Relaxed structures: I41/amd Sn(100) on C2/m Pt3Si(11-1)

3 cells of Sn(100) on 2 of Pt3Si(11-1), with [010] along [101]; the film is strained by −0.3% and −3.9% in the plane and +2.0% along its normal. The learned potential PET-MAD placed the film on the substrate, for up to three pairs of terminations. DFT then relaxed up to 6 Å on each side of the interface, with the rest of the substrate held and the rest of the film rigid, and the same atoms of each slab alone.

The interface (Pt36Si12Sn24), relaxed in r2SCAN+rVV10:
72
Lattice="-2.8051 4.8663 0 -8.1738 -4.8663 0 0 0 36" pbc="T T F"
Pt -8.675 0.436 6.54
Pt -3.186 0.436 6.54
Si -6.988 -2.385 6.806
Pt -5.875 -0.24 6.759
Si -4.304 2.482 6.806
Pt -3.191 4.627 6.759
Pt -9.405 -2.381 6.996
Pt -6.72 2.485 6.996
Si -9.916 -0.555 8.607
Si -4.426 -0.555 8.607
Pt -7.577 -1.024 8.772
Pt -2.088 -1.024 8.772
Pt -5.868 -3.272 8.942
Pt -3.183 1.595 8.942
Pt -8.648 -3.6 9.445
Pt -5.963 1.266 9.445
Pt -5.447 -1.229 10.688
Pt -2.763 3.638 10.688
Pt -8.277 -1.529 11.304
Pt -2.787 -1.529 11.304
Si -7.065 0.581 11.381
Si -1.575 0.581 11.381
Pt -6.632 -3.823 11.496
Pt -3.948 1.043 11.496
Pt -4.575 -2.637 13.125
Pt -1.891 2.229 13.125
Si -6.948 -2.175 13.24
Si -4.263 2.692 13.24
Pt -5.727 -0.058 13.271
Pt -0.237 -0.058 13.269
Pt -8.548 -0.353 13.904
Pt -3.059 -0.355 13.903
Pt -8.048 -2.911 15.175
Pt -5.364 1.955 15.176
Pt -6.428 -0.692 15.787
Pt -8.123 1.629 15.782
Pt -2.635 1.63 15.779
Pt -3.741 4.177 15.784
Si -9.576 -1.124 15.89
Si -4.086 -1.124 15.89
Pt -7.327 -4.219 17.52
Pt -4.646 0.639 17.523
Si -7.029 0.644 17.666
Si -1.537 0.645 17.661
Pt -8.145 -1.476 17.849
Pt -2.649 -1.476 17.846
Pt -5.472 -2.413 18.579
Pt -2.792 2.449 18.57
Sn -9.906 -0.253 20.004
Sn -4.39 -0.253 20.009
Sn -7.27 -1.698 20.521
Sn -4.583 3.149 20.527
Sn -7 1.351 20.697
Sn -1.52 1.355 20.696
Sn -4.547 -0.053 23.416
Sn -9.873 -0.021 23.405
Sn -7.222 -1.737 23.485
Sn -4.404 3.291 23.486
Sn -1.872 1.581 23.553
Sn -7.185 1.716 23.554
Sn -7.045 -1.56 26.513
Sn -10.057 -0.102 26.51
Sn -4.32 0.062 26.513
Sn -7.332 1.52 26.51
Sn -1.596 1.684 26.513
Sn -4.608 3.142 26.51
Sn -7.275 -1.709 29.488
Sn -4.55 -0.087 29.488
Sn -9.822 0.056 29.482
Sn -1.826 1.535 29.488
Sn -7.098 1.678 29.482
Sn -4.373 3.3 29.482

The strained slab of I41/amd Sn(100) alone (Sn24), relaxed in r2SCAN+rVV10:
24
Lattice="-2.8051 4.8663 0 -8.1738 -4.8663 0 0 0 22.4" pbc="T T F"
Sn -7.246 -1.651 6.792
Sn -9.977 -0.001 6.788
Sn -4.521 -0.029 6.793
Sn -7.252 1.621 6.789
Sn -1.796 1.593 6.792
Sn -4.528 3.243 6.788
Sn -7.219 -1.631 9.692
Sn -10.002 -0.023 9.689
Sn -4.494 -0.009 9.692
Sn -7.278 1.599 9.689
Sn -1.77 1.613 9.692
Sn -4.553 3.221 9.689
Sn -7.103 -1.558 12.692
Sn -10.116 -0.1 12.689
Sn -4.379 0.064 12.692
Sn -7.391 1.522 12.689
Sn -1.654 1.686 12.692
Sn -4.666 3.144 12.689
Sn -7.334 -1.707 15.667
Sn -4.609 -0.085 15.667
Sn -9.881 0.058 15.661
Sn -1.884 1.537 15.667
Sn -7.157 1.681 15.661
Sn -4.432 3.303 15.661

The interface (Pt36Si12Sn24), relaxed in r2SCAN+rVV10:
72
Lattice="-2.8051 4.8663 0 -8.1738 -4.8663 0 0 0 35.84" pbc="T T F"
Pt -7.431 -4.317 6.519
Pt -4.746 0.55 6.519
Si -6.981 1.022 6.653
Si -1.492 1.022 6.653
Pt -8.344 -1.695 6.842
Pt -2.854 -1.695 6.842
Pt -5.64 -1.979 6.993
Pt -2.956 2.888 6.993
Pt -8.306 0.453 8.518
Pt -2.817 0.453 8.518
Si -7.098 -2.52 8.84
Si -4.413 2.346 8.84
Pt -8.251 -4.721 9.073
Pt -5.567 0.145 9.073
Pt -9.494 -2.18 9.335
Pt -4.005 -2.18 9.335
Pt -7.414 -1.021 10.777
Pt -1.925 -1.021 10.777
Pt -5.859 -3.299 11.029
Si -9.793 -0.531 11.027
Si -4.304 -0.531 11.027
Pt -3.175 1.568 11.029
Pt -8.637 -3.56 11.598
Pt -5.953 1.307 11.598
Pt -5.489 -1.264 12.883
Pt -2.805 3.602 12.883
Pt -8.256 -1.624 13.397
Pt -2.756 -1.597 13.507
Si -7.062 0.495 13.509
Si -1.597 0.527 13.498
Pt -6.596 -3.894 13.567
Pt -3.917 1.005 13.58
Pt -4.806 -2.525 15.223
Pt -2.036 2.305 15.187
Si -7.191 -2.575 15.537
Pt -5.647 0.24 15.531
Pt -0.188 0.165 15.564
Si -4.458 2.393 15.596
Pt -8.273 -0.489 15.836
Pt -2.874 -0.411 16.07
Si -4.761 -1.215 17.308
Si -10.029 -0.823 17.488
Pt -8.577 -2.677 17.638
Pt -5.909 2.036 17.647
Pt -5.924 -3.425 17.682
Pt -3.143 1.884 17.667
Pt -6.7 -0.474 18.359
Pt -1.204 -0.331 18.359
Sn -5.263 2.77 20.111
Sn -8.066 -2.142 20.211
Sn -2.697 1.118 20.268
Sn -8.055 1.155 20.313
Sn -5.162 -0.623 20.538
Sn -10.626 -0.442 20.571
Sn -7.925 -2.124 23.327
Sn -8.165 0.966 23.34
Sn -2.473 1.119 23.292
Sn -5.472 2.675 23.293
Sn -5.255 -0.437 23.416
Sn -2.785 4.228 23.428
Sn -8.177 -2.256 26.383
Sn -5.452 -0.634 26.383
Sn -10.694 -0.47 26.386
Sn -2.727 0.988 26.383
Sn -7.97 1.152 26.386
Sn -5.245 2.774 26.386
Sn -7.942 -2.098 29.356
Sn -5.218 -0.476 29.356
Sn -8.2 1.003 29.362
Sn -2.493 1.146 29.356
Sn -5.475 2.625 29.362
Sn -2.751 4.247 29.362
